Relaxed surfaces of Sr5S18Ca10Si4Li2 (R-3m)

Miller indices refer to the conventional cell with roughly a = 4.1 Å, c = 190.0 Å. A slab's termination, or an adsorbate's site, needn't be the most stable one. Unless it was free, the lattice is the bulk crystal's, which may come from another functional.

A (0001) slab (10 Ca, 2 Li, 18 S, 4 Si and 5 Sr atoms), relaxed in r2SCAN+rVV10:
39
Lattice="4.0652 0 0 -2.0326 3.5206 0 0 0 76.6411" pbc="T T F"
Li 0 0 7.871
S 2.033 1.174 8.164
Si 2.033 1.174 10.322
Si 0 0 11.073
S 0 0 13.213
Sr 2.033 1.174 14.897
S 0 2.347 16.703
Ca 0 0 18.322
S 2.033 1.174 19.946
Ca 0 2.347 21.569
S 0 0 23.193
Ca 2.033 1.174 24.816
S 0 2.347 26.439
Ca 0 0 28.062
S 2.033 1.174 29.68
Sr 0 2.347 31.481
S 0 0 33.283
Ca 2.033 1.174 34.901
S 0 2.347 36.519
Sr 0 0 38.321
S 2.033 1.174 40.123
Ca 0 2.347 41.74
S 0 0 43.358
Sr 2.033 1.174 45.16
S 0 2.347 46.962
Ca 0 0 48.579
S 2.033 1.174 50.202
Ca 0 2.347 51.825
S 0 0 53.449
Ca 2.033 1.174 55.072
S 0 2.347 56.696
Ca 0 0 58.319
S 2.033 1.174 59.938
Sr 0 2.347 61.745
S 0 0 63.428
Si 0 0 65.569
Si 0 2.347 66.319
S 0 2.347 68.477
Li 0 0 68.77
